Relaxed surfaces of Fe13Co3 (P4/mmm)

Miller indices refer to the conventional cell with roughly a = 5.7 Å, c = 5.7 Å. A slab's termination, or an adsorbate's site, needn't be the most stable one. Unless it was free, the lattice is the bulk crystal's, which may come from another functional.

A (101) slab (9 Co and 39 Fe atoms, net moment 122.5 μB), relaxed in r2SCAN with the first 16 atoms held:
48
Lattice="5.6817 0 0 0 8.0398 0 0 0 24.2062" pbc="T T F"
Fe 1.428 0.014 11.118
Fe 4.253 0.014 11.118
Co 0 2.022 11.104
Fe 2.841 2.022 11.104
Fe 1.428 4.029 11.09
Fe 4.253 4.029 11.09
Fe 0 6.042 11.104
Co 2.841 6.042 11.104
Fe 0 0.014 13.114
Co 2.841 0.014 13.114
Fe 1.428 2.01 13.111
Fe 4.253 2.01 13.111
Fe 0 4.034 13.114
Fe 2.841 4.034 13.114
Fe 1.428 6.058 13.116
Fe 4.253 6.058 13.116
Fe 2.841 6.051 7.046
Fe 1.415 0.012 7.07
Fe 4.267 0.012 7.07
Fe 0 2.024 7.08
Fe 1.432 4.034 7.091
Fe 4.25 4.034 7.091
Co 2.841 2.015 7.151
Co 0 6.037 7.158
Fe 0 0.017 9.084
Fe 1.427 2.032 9.089
Fe 4.254 2.032 9.089
Fe 0 4.023 9.077
Co 2.841 4.038 9.08
Fe 1.431 6.025 9.084
Fe 4.251 6.025 9.084
Fe 2.841 8.039 9.079
Fe 1.423 0.014 15.129
Fe 4.258 0.014 15.129
Fe 0 2.026 15.138
Co 2.841 2.019 15.122
Fe 1.42 4.037 15.145
Fe 4.262 4.037 15.145
Co 0 6.045 15.136
Fe 2.841 6.051 15.13
Fe 1.471 2.045 17.111
Fe 4.211 2.045 17.111
Co 2.841 4.049 17.066
Fe 1.413 6.019 17.108
Fe 4.269 6.019 17.108
Fe 2.841 8.036 17.149
Fe 0 0.038 17.177
Fe 0 4.014 17.204

A (110) slab (9 Co and 39 Fe atoms, net moment 122.6 μB), relaxed in r2SCAN with the first 16 atoms held:
48
Lattice="5.6884 0 0 0 8.0351 0 0 0 24.1951" pbc="T T F"
Co 0 0 11.088
Co 2.844 0 11.088
Fe 1.434 1.998 11.088
Fe 4.255 1.998 11.088
Fe 0 4.018 11.088
Co 2.844 4.018 11.088
Fe 1.434 6.038 11.088
Fe 4.255 6.038 11.088
Fe 1.434 0 13.085
Fe 4.255 0 13.085
Fe 0 2.009 13.096
Fe 2.844 2.009 13.096
Fe 1.434 4.018 13.108
Fe 4.255 4.018 13.108
Fe 0 6.026 13.096
Fe 2.844 6.026 13.096
Fe 1.449 2.028 7.046
Fe 4.24 2.028 7.046
Fe 1.449 6.007 7.046
Fe 4.24 6.007 7.046
Fe 0 0 7.056
Co 0 4.018 7.123
Co 2.844 4.018 7.149
Co 2.844 0 7.168
Fe 1.424 0 9.085
Fe 4.264 0 9.085
Fe 0 2.003 9.058
Fe 2.844 2.011 9.065
Fe 1.425 4.018 9.061
Fe 4.263 4.018 9.061
Fe 0 6.032 9.058
Fe 2.844 6.024 9.065
Fe 0 0 15.102
Co 2.844 0 15.109
Fe 1.434 2.019 15.123
Fe 4.254 2.019 15.123
Co 0 4.018 15.105
Co 2.844 4.018 15.114
Fe 1.434 6.016 15.123
Fe 4.254 6.016 15.123
Fe 1.446 0 17.08
Fe 4.242 0 17.08
Fe 0 1.994 17.136
Fe 1.409 4.018 17.067
Fe 4.279 4.018 17.067
Fe 0 6.041 17.136
Fe 2.844 2.018 17.17
Fe 2.844 6.017 17.17

A (211) slab (15 Co and 65 Fe atoms, net moment 207 μB), relaxed in r2SCAN with the first 32 atoms held:
80
Lattice="8.0398 0 0 -0.0094 9.8448 0 0 0 24.6024" pbc="T T F"
Fe 4.011 5.741 10.544
Fe 4.01 0.832 10.572
Fe 8.035 0.81 10.556
Fe 4.01 3.287 10.558
Fe 8.03 3.287 10.558
Fe 8.025 5.764 10.559
Fe 4.006 8.209 10.558
Co 8.026 8.209 10.558
Fe 2.003 0.006 11.718
Co 6.023 0.006 11.718
Fe 2.014 2.46 11.723
Fe 6.007 2.464 11.726
Fe 1.998 4.928 11.718
Co 6.018 4.928 11.718
Fe 1.982 7.396 11.713
Fe 6.03 7.392 11.71
Co 4.01 1.647 12.878
Fe 8.03 1.647 12.878
Fe 4.011 4.093 12.876
Fe 8.025 4.115 12.892
Fe 4.006 6.57 12.878
Fe 8.026 6.57 12.878
Fe 4.001 9.047 12.879
Fe 8.026 9.024 12.863
Fe 2.014 0.83 14.03
Fe 6.007 0.834 14.033
Co 1.998 3.289 14.038
Fe 6.018 3.289 14.038
Fe 1.982 5.747 14.046
Fe 6.03 5.743 14.043
Co 1.993 8.211 14.038
Fe 6.013 8.211 14.038
Fe 6.012 0.942 7.116
Fe 2.018 1.029 7.139
Fe 1.957 3.482 7.067
Fe 2.057 5.935 7.15
Fe 5.982 5.881 7.138
Fe 2.006 8.398 7.081
Co 6.027 3.399 7.177
Co 6.017 8.32 7.249
Fe 8.032 2.446 8.194
Fe 3.997 2.492 8.18
Fe 0.012 4.905 8.162
Co 3.995 4.93 8.213
Fe 0.007 7.367 8.19
Fe 4 7.368 8.194
Fe -0.002 9.832 8.158
Fe 3.991 9.84 8.185
Fe 6.016 1.649 9.386
Co 2.002 1.661 9.393
Fe 2.003 4.117 9.381
Fe 6.012 4.119 9.374
Co 1.996 6.583 9.396
Fe 6.025 6.574 9.382
Fe 1.984 9.038 9.396
Fe 6.031 9.042 9.412
Fe 4.016 0.002 15.212
Fe 8.034 0.004 15.204
Fe 3.997 2.456 15.196
Fe 8.035 2.476 15.205
Fe 4.006 4.923 15.206
Co 8.022 4.918 15.203
Fe -0.001 7.373 15.203
Fe 3.992 7.385 15.203
Co 6.015 1.655 16.379
Fe 1.979 4.149 16.374
Fe 6.019 4.089 16.413
Co 6.026 6.562 16.371
Fe 6.016 9.011 16.416
Fe 2.006 9.052 16.401
Fe 1.999 1.675 16.458
Fe 1.985 6.597 16.466
Fe 7.944 5.591 17.442
Co 4.002 8.105 17.368
Fe 4.082 0.66 17.478
Fe 7.939 0.679 17.458
Fe 0.028 3.141 17.514
Fe 3.944 3.155 17.48
Fe 4.08 5.652 17.464
Fe 0.026 8.064 17.491

A (112) slab (15 Co and 65 Fe atoms, net moment 206.8 μB), relaxed in r2SCAN with the first 32 atoms held:
80
Lattice="8.0351 0 0 0 9.8448 0 0 0 24.6115" pbc="T T F"
Fe 2.009 0.012 10.568
Fe 6.026 0.012 10.568
Fe 1.998 2.466 10.559
Fe 6.038 2.466 10.559
Fe 2.009 4.934 10.568
Fe 6.026 4.934 10.568
Fe 2.02 7.402 10.577
Fe 6.015 7.402 10.577
Fe 0 0.836 11.713
Fe 4.018 0.817 11.726
Co 0 3.294 11.729
Fe 4.018 3.294 11.729
Fe 0 5.753 11.745
Fe 4.018 5.772 11.732
Co 0 8.217 11.729
Co 4.018 8.217 11.729
Fe 2.009 1.655 12.889
Fe 6.026 1.655 12.889
Fe 1.998 4.123 12.899
Fe 6.038 4.123 12.899
Fe 2.009 6.577 12.889
Fe 6.026 6.577 12.889
Fe 2.02 9.032 12.88
Fe 6.015 9.032 12.88
Fe 0 7.383 14.047
Fe 4.018 7.401 14.034
Fe 0 0.015 14.05
Co 4.018 0.015 14.05
Fe 0 2.492 14.053
Fe 4.018 2.474 14.066
Co 0 4.938 14.05
Co 4.018 4.938 14.05
Fe 0 2.339 7.128
Fe 4.018 2.328 7.149
Fe 0 7.24 7.114
Fe 4.018 7.191 7.113
Fe 4.018 9.677 7.095
Co 4.018 4.807 7.215
Co 0 9.747 7.201
Co 0 4.814 7.251
Fe 2.01 0.855 8.21
Fe 6.025 0.855 8.21
Fe 2.004 3.307 8.185
Fe 6.031 3.307 8.185
Fe 2.025 5.771 8.189
Fe 6.011 5.771 8.189
Fe 2.026 8.233 8.185
Fe 6.009 8.233 8.185
Co 0 1.645 9.398
Co 4.018 1.641 9.4
Fe 0 4.082 9.411
Fe 4.018 4.101 9.391
Fe 0 6.57 9.393
Co 4.018 6.565 9.403
Fe 0 9.038 9.393
Fe 4.018 9.022 9.405
Fe 2.019 0.847 15.221
Fe 6.016 0.847 15.221
Fe 2.001 3.308 15.216
Fe 6.034 3.308 15.216
Fe 2.012 5.765 15.206
Fe 6.023 5.765 15.206
Fe 2.013 8.228 15.217
Fe 6.023 8.228 15.217
Co 4.018 1.645 16.405
Co 0 1.653 16.407
Fe 0 4.128 16.425
Fe 4.018 4.082 16.393
Co 0 6.572 16.382
Fe 4.018 9.045 16.409
Fe 0 9.055 16.427
Fe 4.018 6.56 16.476
Fe 1.997 2.603 17.444
Fe 6.038 2.603 17.444
Fe 2.024 0.144 17.5
Fe 6.012 0.144 17.5
Fe 2.051 5.064 17.486
Fe 5.984 5.064 17.486
Fe 1.922 7.546 17.473
Fe 6.114 7.546 17.473

A (111) slab (12 Co and 52 Fe atoms, net moment 163.4 μB), relaxed in r2SCAN with the first 24 atoms held:
64
Lattice="8.0351 0 0 4.0176 6.9641 0 0 0 26.4619" pbc="T T F"
Fe 4.018 2.323 11.156
Fe 8.035 2.31 11.174
Fe 6.015 5.817 11.179
Fe 10.055 5.817 11.179
Co 4.018 0.005 11.992
Co 8.035 0.005 11.992
Fe 6.026 3.487 11.992
Fe 10.044 3.487 11.992
Fe 1.998 1.158 12.806
Fe 6.038 1.158 12.806
Fe 4.018 4.665 12.81
Fe 8.035 4.652 12.829
Fe 4.018 2.329 13.633
Co 8.035 2.329 13.633
Fe 6.026 5.811 13.633
Fe 10.044 5.811 13.633
Fe 8.035 0.005 14.438
Fe 6.038 3.5 14.46
Fe 10.033 3.5 14.46
Fe 8.035 6.956 14.456
Fe 2.009 1.17 15.274
Fe 6.026 1.17 15.274
Co 4.018 4.652 15.274
Co 8.035 4.652 15.274
Fe 6.055 3.514 7.165
Fe 10.015 3.514 7.165
Fe 4.018 6.909 7.192
Co 8.035 6.938 7.247
Fe 2.043 1.188 7.96
Fe 5.992 1.188 7.96
Fe 4.018 4.586 7.977
Fe 8.035 4.637 7.97
Co 8.035 2.313 8.626
Fe 6.018 5.808 8.603
Fe 10.052 5.808 8.603
Co 4.018 2.312 8.68
Fe 4.018 0.005 9.537
Fe 8.035 0.006 9.533
Fe 2.014 3.479 9.522
Fe 6.021 3.479 9.522
Fe 2.007 1.162 10.347
Fe 6.028 1.162 10.347
Co 4.018 4.649 10.361
Fe 8.035 4.644 10.361
Fe 4.018 2.335 16.093
Fe 8.035 2.352 16.068
Fe 6.037 5.801 16.089
Fe 10.033 5.801 16.089
Co 4.018 0.002 16.915
Fe 8.035 0.009 16.918
Fe 6.029 3.492 16.923
Fe 10.041 3.492 16.923
Fe 2.02 1.146 17.831
Fe 6.016 1.146 17.831
Fe 4.018 4.642 17.831
Fe 8.035 4.674 17.831
Co 4.018 2.322 18.45
Co 8.035 2.346 18.426
Fe 6.011 5.785 18.561
Fe 10.059 5.785 18.561
Fe 4.018 0.091 19.244
Fe 8.035 0.16 19.266
Fe 2.005 3.362 19.259
Fe 6.031 3.362 19.259

A (210) slab (15 Co and 65 Fe atoms, net moment 206.6 μB), relaxed in r2SCAN with the first 28 atoms held:
80
Lattice="5.6884 0 0 0 12.7046 0 0 0 26.8304" pbc="T T F"
Fe 0 0 11.506
Fe 2.844 0 11.506
Co 0 6.352 11.506
Co 2.844 6.352 11.506
Fe 1.434 8.247 12.138
Fe 4.255 8.247 12.138
Fe 1.434 1.902 12.152
Fe 4.255 1.902 12.152
Fe 0 3.811 12.776
Fe 2.844 3.811 12.776
Fe 0 10.164 12.776
Co 2.844 10.164 12.776
Fe 1.434 5.721 13.401
Fe 4.255 5.721 13.401
Fe 1.434 12.08 13.415
Fe 4.255 12.08 13.415
Co 0 1.27 14.047
Co 2.844 1.27 14.047
Fe 0 7.623 14.047
Fe 2.844 7.623 14.047
Fe 1.434 3.166 14.679
Fe 4.255 3.166 14.679
Fe 1.434 9.525 14.693
Fe 4.255 9.525 14.693
Fe 0 5.082 15.317
Co 2.844 5.082 15.317
Fe 0 11.434 15.317
Fe 2.844 11.434 15.317
Fe 1.419 11.993 7.178
Fe 4.269 11.993 7.178
Fe 0 1.24 7.696
Fe 2.844 1.23 7.654
Fe 0 7.484 7.751
Co 2.844 7.511 7.835
Fe 1.441 3.142 8.326
Fe 4.248 3.142 8.326
Fe 1.406 9.494 8.289
Fe 4.282 9.494 8.289
Fe 2.844 5.116 8.822
Fe 0 5.08 8.869
Co 0 11.398 8.979
Co 2.844 11.392 8.97
Fe 1.435 0.617 9.597
Fe 4.254 0.617 9.597
Fe 1.421 6.971 9.618
Fe 4.268 6.971 9.618
Fe 0 2.546 10.221
Co 2.844 2.547 10.215
Fe 0 8.894 10.224
Fe 2.844 8.894 10.218
Fe 1.436 4.47 10.836
Fe 4.253 4.47 10.836
Fe 1.433 10.795 10.879
Fe 4.255 10.795 10.879
Fe 1.427 0.632 15.964
Fe 4.262 0.632 15.964
Fe 1.432 7.003 15.958
Fe 4.257 7.003 15.958
Fe 0 2.52 16.612
Fe 2.844 2.528 16.605
Co 0 8.897 16.602
Co 2.844 8.896 16.604
Fe 1.431 4.442 17.226
Fe 4.257 4.442 17.226
Fe 1.427 10.8 17.226
Fe 4.262 10.8 17.226
Co 2.844 0.012 17.857
Fe 0 6.372 17.867
Fe 2.844 6.379 17.888
Fe 0 12.678 17.953
Fe 1.446 1.917 18.529
Fe 4.242 1.917 18.529
Fe 1.423 8.303 18.527
Fe 4.265 8.303 18.527
Co 0 3.831 19.06
Co 2.844 3.846 19.063
Fe 0 10.258 19.099
Fe 2.844 10.303 19.078
Fe 1.417 5.684 19.672
Fe 4.271 5.684 19.672

A (201) slab (15 Co and 65 Fe atoms, net moment 206.6 μB), relaxed in r2SCAN with the first 28 atoms held:
80
Lattice="5.6817 0 0 0 12.7166 0 0 0 26.8334" pbc="T T F"
Co 0 0.006 11.505
Fe 2.841 0.006 11.505
Fe 0 6.364 11.505
Co 2.841 6.364 11.505
Fe 1.428 4.471 12.139
Fe 4.253 4.471 12.139
Fe 1.428 10.822 12.153
Fe 4.253 10.822 12.153
Fe 0 2.55 12.776
Fe 2.841 2.55 12.776
Fe 0 8.909 12.776
Co 2.841 8.909 12.776
Fe 1.428 0.63 13.413
Fe 4.253 0.63 13.413
Fe 1.428 6.995 13.399
Fe 4.253 6.995 13.399
Co 0 5.095 14.047
Fe 2.841 5.095 14.047
Fe 0 11.453 14.047
Co 2.841 11.453 14.047
Fe 1.428 3.195 14.695
Fe 4.253 3.195 14.695
Fe 1.428 9.56 14.68
Fe 4.253 9.56 14.68
Fe 0 1.281 15.318
Co 2.841 1.281 15.318
Fe 0 7.639 15.318
Fe 2.841 7.639 15.318
Fe 1.445 0.653 7.16
Fe 4.237 0.653 7.16
Fe 2.841 5.196 7.719
Fe 0 11.474 7.673
Fe 0 5.219 7.764
Co 2.841 11.485 7.78
Fe 1.442 3.218 8.286
Fe 4.24 3.218 8.286
Fe 1.414 9.546 8.296
Fe 4.267 9.546 8.296
Fe 0 1.295 8.935
Fe 2.841 7.614 8.861
Co 2.841 1.315 8.964
Co 0 7.645 8.955
Fe 1.435 5.743 9.607
Fe 4.247 5.743 9.607
Fe 1.422 12.102 9.609
Fe 4.259 12.102 9.609
Fe 0 3.82 10.217
Co 2.841 3.824 10.222
Fe 0 10.172 10.213
Fe 2.841 10.16 10.215
Fe 1.431 8.252 10.849
Fe 4.25 8.252 10.849
Fe 1.423 1.915 10.865
Fe 4.258 1.915 10.865
Fe 1.421 5.714 15.945
Fe 4.26 5.714 15.945
Fe 1.423 12.095 15.981
Fe 4.259 12.095 15.981
Fe 0 3.828 16.612
Co 2.841 3.823 16.602
Co 0 10.189 16.62
Fe 2.841 10.194 16.608
Fe 1.441 1.912 17.217
Fe 4.241 1.912 17.217
Fe 1.417 8.271 17.228
Fe 4.265 8.271 17.228
Fe 0 6.343 17.874
Co 2.841 6.323 17.854
Fe 0 0.038 17.988
Fe 2.841 0.001 17.954
Fe 1.455 4.416 18.524
Fe 4.227 4.416 18.524
Fe 1.424 10.759 18.518
Fe 4.258 10.759 18.518
Co 0 2.431 18.991
Fe 2.841 2.393 19.107
Co 2.841 8.844 19.051
Fe 0 8.866 19.202
Fe 1.447 6.968 19.667
Fe 4.234 6.968 19.667

A (210) slab (15 Co and 65 Fe atoms, net moment 206.1 μB), relaxed in r2SCAN with the first 32 atoms held:
80
Lattice="5.6884 0 0 0 12.7046 0 0 0 26.2201" pbc="T T F"
Fe 0 5.082 10.881
Fe 2.844 5.082 10.881
Co 0 11.434 10.881
Co 2.844 11.434 10.881
Fe 1.434 0.625 11.513
Fe 4.255 0.625 11.513
Fe 1.434 6.984 11.527
Fe 4.255 6.984 11.527
Fe 0 2.541 12.152
Co 2.844 2.541 12.152
Fe 0 8.893 12.152
Fe 2.844 8.893 12.152
Fe 1.434 4.457 12.791
Fe 4.255 4.457 12.791
Fe 1.434 10.803 12.776
Fe 4.255 10.803 12.776
Fe 0 0 13.422
Fe 2.844 0 13.422
Co 0 6.352 13.422
Co 2.844 6.352 13.422
Fe 1.434 1.902 14.068
Fe 4.255 1.902 14.068
Fe 1.434 8.247 14.054
Fe 4.255 8.247 14.054
Fe 0 3.811 14.693
Fe 2.844 3.811 14.693
Fe 0 10.164 14.693
Co 2.844 10.164 14.693
Fe 1.434 5.721 15.317
Fe 4.255 5.721 15.317
Fe 1.434 12.08 15.332
Fe 4.255 12.08 15.332
Fe 0 6.229 7.145
Fe 2.844 6.202 7.113
Fe 0 12.604 7.152
Co 2.844 12.583 7.229
Fe 1.419 1.91 7.718
Fe 4.27 1.91 7.718
Fe 1.441 8.179 7.689
Fe 4.247 8.179 7.689
Fe 0 10.151 8.229
Fe 2.844 10.178 8.195
Co 0 3.817 8.343
Co 2.844 3.803 8.336
Fe 1.435 5.693 8.977
Fe 4.253 5.693 8.977
Fe 1.421 12.047 8.997
Fe 4.268 12.047 8.997
Fe 0 1.274 9.599
Fe 2.844 1.27 9.595
Fe 0 7.625 9.597
Co 2.844 7.626 9.6
Fe 1.431 3.185 10.215
Fe 4.257 3.185 10.215
Fe 1.433 9.549 10.207
Fe 4.256 9.549 10.207
Co 0 1.271 15.987
Co 2.844 1.27 15.991
Fe 0 7.61 15.991
Fe 2.844 7.607 15.994
Fe 1.432 3.165 16.607
Fe 4.256 3.165 16.607
Fe 1.434 9.519 16.608
Fe 4.254 9.519 16.608
Fe 0 5.1 17.225
Co 2.844 5.103 17.228
Fe 0 11.443 17.232
Fe 2.844 11.457 17.259
Fe 1.413 0.645 17.897
Fe 4.275 0.645 17.897
Fe 1.438 7.011 17.962
Fe 4.25 7.011 17.962
Co 0 8.94 18.449
Fe 0 2.59 18.535
Co 2.844 8.948 18.458
Fe 2.844 2.562 18.556
Fe 1.439 4.527 19.036
Fe 4.249 4.527 19.036
Fe 1.418 10.793 19.054
Fe 4.27 10.793 19.054

A (102) slab (15 Co and 65 Fe atoms, net moment 206.5 μB), relaxed in r2SCAN with the first 28 atoms held:
80
Lattice="5.6817 0 0 0 12.7076 0 0 0 26.8358" pbc="T T F"
Fe 0 0.006 11.507
Co 2.841 0.006 11.507
Fe 0 6.36 11.507
Co 2.841 6.36 11.507
Fe 1.428 8.254 12.136
Fe 4.253 8.254 12.136
Fe 1.428 1.911 12.157
Fe 4.253 1.911 12.157
Co 0 3.819 12.779
Fe 2.841 3.819 12.779
Fe 0 10.173 12.779
Fe 2.841 10.173 12.779
Fe 1.428 5.728 13.4
Fe 4.253 5.728 13.4
Fe 1.428 12.092 13.421
Fe 4.253 12.092 13.421
Fe 0 1.279 14.05
Co 2.841 1.279 14.05
Fe 0 7.633 14.05
Co 2.841 7.633 14.05
Fe 1.428 3.174 14.679
Fe 4.253 3.174 14.679
Fe 1.428 9.538 14.7
Fe 4.253 9.538 14.7
Fe 0 5.093 15.322
Fe 2.841 5.093 15.322
Co 0 11.446 15.322
Fe 2.841 11.446 15.322
Fe 1.413 12.078 7.164
Fe 4.269 12.078 7.164
Fe 2.841 1.274 7.662
Fe 0 7.529 7.725
Co 0 1.241 7.78
Fe 2.841 7.495 7.765
Fe 1.412 3.188 8.3
Fe 4.27 3.188 8.3
Fe 1.418 9.504 8.29
Fe 4.264 9.504 8.29
Fe 0 5.12 8.892
Co 2.841 11.418 8.946
Co 2.841 5.074 8.953
Fe 0 11.419 8.965
Fe 1.433 0.627 9.604
Fe 4.249 0.627 9.604
Fe 1.423 6.984 9.611
Fe 4.259 6.984 9.611
Fe 0 2.563 10.218
Fe 2.841 2.551 10.209
Co 0 8.898 10.223
Fe 2.841 8.901 10.214
Fe 1.428 4.47 10.855
Fe 4.254 4.47 10.855
Fe 1.428 10.802 10.864
Fe 4.254 10.802 10.864
Fe 1.426 0.636 15.98
Fe 4.256 0.636 15.98
Fe 1.428 7.016 15.953
Fe 4.253 7.016 15.953
Fe 0 2.54 16.624
Co 2.841 2.54 16.605
Fe 0 8.902 16.615
Co 2.841 8.901 16.597
Fe 1.422 4.462 17.233
Fe 4.259 4.462 17.233
Fe 1.418 10.812 17.218
Fe 4.264 10.812 17.218
Co 0 6.391 17.873
Fe 2.841 6.405 17.863
Fe 0 0.019 17.974
Fe 2.841 12.683 17.967
Fe 1.47 1.964 18.519
Fe 4.212 1.964 18.519
Fe 1.408 8.314 18.532
Fe 4.273 8.314 18.532
Co 2.841 10.239 18.999
Co 2.841 3.895 19.065
Fe 0 10.316 19.081
Fe 0 3.834 19.183
Fe 1.422 5.753 19.664
Fe 4.26 5.753 19.664

A (201) slab (15 Co and 65 Fe atoms, net moment 206 μB), relaxed in r2SCAN with the first 32 atoms held:
80
Lattice="5.6817 0 0 0 12.7166 0 0 0 26.2245" pbc="T T F"
Fe 0 1.275 10.882
Co 2.841 1.275 10.882
Co 0 7.634 10.882
Fe 2.841 7.634 10.882
Fe 1.428 5.733 11.53
Fe 4.253 5.733 11.53
Fe 1.428 12.099 11.516
Fe 4.253 12.099 11.516
Fe 0 3.82 12.153
Co 2.841 3.82 12.153
Fe 0 10.178 12.153
Fe 2.841 10.178 12.153
Fe 1.428 1.906 12.776
Fe 4.253 1.906 12.776
Fe 1.428 8.257 12.79
Fe 4.253 8.257 12.79
Co 0 0.006 13.424
Fe 2.841 0.006 13.424
Fe 0 6.364 13.424
Co 2.841 6.364 13.424
Fe 1.428 4.471 14.057
Fe 4.253 4.471 14.057
Fe 1.428 10.822 14.071
Fe 4.253 10.822 14.071
Fe 0 2.55 14.695
Fe 2.841 2.55 14.695
Fe 0 8.909 14.695
Co 2.841 8.909 14.695
Fe 1.428 0.63 15.332
Fe 4.253 0.63 15.332
Fe 1.428 6.995 15.318
Fe 4.253 6.995 15.318
Fe 2.841 0.099 7.115
Fe 0 6.483 7.116
Fe 0 0.11 7.159
Co 2.841 6.394 7.207
Fe 1.407 4.489 7.701
Fe 4.275 4.489 7.701
Fe 1.452 10.854 7.709
Fe 4.23 10.854 7.709
Fe 2.841 2.538 8.229
Fe 0 8.899 8.215
Co 0 2.555 8.345
Co 2.841 8.93 8.335
Fe 1.434 0.658 8.992
Fe 4.247 0.658 8.992
Fe 1.426 7.025 8.967
Fe 4.256 7.025 8.967
Fe 0 5.096 9.6
Fe 2.841 5.07 9.61
Fe 0 11.441 9.595
Co 2.841 11.455 9.611
Fe 1.43 3.163 10.231
Fe 4.252 3.163 10.231
Fe 1.423 9.528 10.205
Fe 4.259 9.528 10.205
Co 0 5.097 15.996
Fe 2.841 5.103 15.99
Fe 0 11.462 15.993
Co 2.841 11.457 15.999
Fe 1.419 3.196 16.615
Fe 4.262 3.196 16.615
Fe 1.435 9.56 16.598
Fe 4.246 9.56 16.598
Co 2.841 1.249 17.236
Fe 0 1.278 17.241
Fe 0 7.617 17.226
Fe 2.841 7.629 17.25
Fe 1.426 5.701 17.932
Fe 4.256 5.701 17.932
Fe 1.422 12.076 17.927
Fe 4.259 12.076 17.927
Co 2.841 3.762 18.447
Co 0 10.126 18.43
Fe 0 3.79 18.593
Fe 2.841 10.152 18.58
Fe 1.445 1.878 19.046
Fe 4.237 1.878 19.046
Fe 1.397 8.245 19.051
Fe 4.285 8.245 19.051

A (100) slab (6 Co and 26 Fe atoms, net moment 84.4 μB), relaxed in r2SCAN with the first 16 atoms held:
32
Lattice="5.6817 0 0 0 5.6884 0 0 0 24.075" pbc="T T F"
Fe 1.428 1.434 9.895
Fe 4.253 1.434 9.895
Fe 1.428 4.255 9.895
Fe 4.253 4.255 9.895
Fe 0 0 11.323
Fe 2.841 0 11.323
Co 0 2.844 11.323
Fe 2.841 2.844 11.323
Fe 1.428 1.434 12.752
Fe 4.253 1.434 12.752
Fe 1.428 4.255 12.752
Fe 4.253 4.255 12.752
Fe 0 0 14.164
Co 2.841 0 14.164
Fe 0 2.844 14.164
Co 2.841 2.844 14.164
Fe 1.428 1.419 7.097
Fe 4.254 1.419 7.097
Fe 1.428 4.269 7.097
Fe 4.254 4.269 7.097
Fe 0 0 8.433
Co 2.841 0 8.438
Fe 0 2.844 8.414
Co 2.841 2.844 8.432
Fe 1.428 1.432 15.611
Fe 4.254 1.432 15.611
Fe 1.428 4.256 15.611
Fe 4.254 4.256 15.611
Co 0 2.844 16.902
Fe 0 0 17.013
Fe 2.841 0 16.996
Fe 2.841 2.844 17.017

A (101) slab (9 Co and 39 Fe atoms, net moment 122.6 μB), relaxed in r2SCAN with the first 24 atoms held:
48
Lattice="5.6886 0 0 0 8.0439 0 0 0 24.2104" pbc="T T F"
Fe 1.416 0 5.825
Fe 4.272 0 5.825
Fe 0 2.012 5.836
Fe 1.434 4.024 5.845
Fe 4.255 4.024 5.845
Fe 2.844 6.042 5.801
Co 2.844 2.004 5.906
Co 0 6.028 5.913
Fe 0 0.004 7.837
Fe 1.429 2.021 7.842
Fe 4.259 2.021 7.842
Fe 0 4.012 7.83
Co 2.844 4.028 7.833
Fe 1.433 6.016 7.837
Fe 4.256 6.016 7.837
Fe 2.844 8.03 7.832
Fe 1.43 4.017 9.842
Fe 4.259 4.017 9.842
Fe 1.43 0 9.869
Fe 4.259 0 9.869
Co 0 2.009 9.855
Fe 2.844 2.009 9.855
Fe 0 6.03 9.855
Co 2.844 6.03 9.855
Co 2.844 0.001 11.867
Fe 1.424 1.995 11.857
Fe 4.265 1.995 11.857
Fe 0 4.024 11.861
Fe 2.844 4.017 11.865
Fe 1.433 6.045 11.859
Fe 4.255 6.045 11.859
Fe 0 8.038 11.869
Fe 0 2.01 13.885
Co 2.844 2.003 13.865
Fe 1.421 4.021 13.891
Fe 4.268 4.021 13.891
Co 0 6.03 13.878
Fe 2.844 6.037 13.874
Fe 1.425 8.04 13.877
Fe 4.263 8.04 13.877
Co 2.844 4.034 15.808
Fe 1.412 6.004 15.849
Fe 4.277 6.004 15.849
Fe 0 0.019 15.921
Fe 1.473 2.027 15.852
Fe 4.215 2.027 15.852
Fe 0 3.997 15.947
Fe 2.844 8.02 15.893
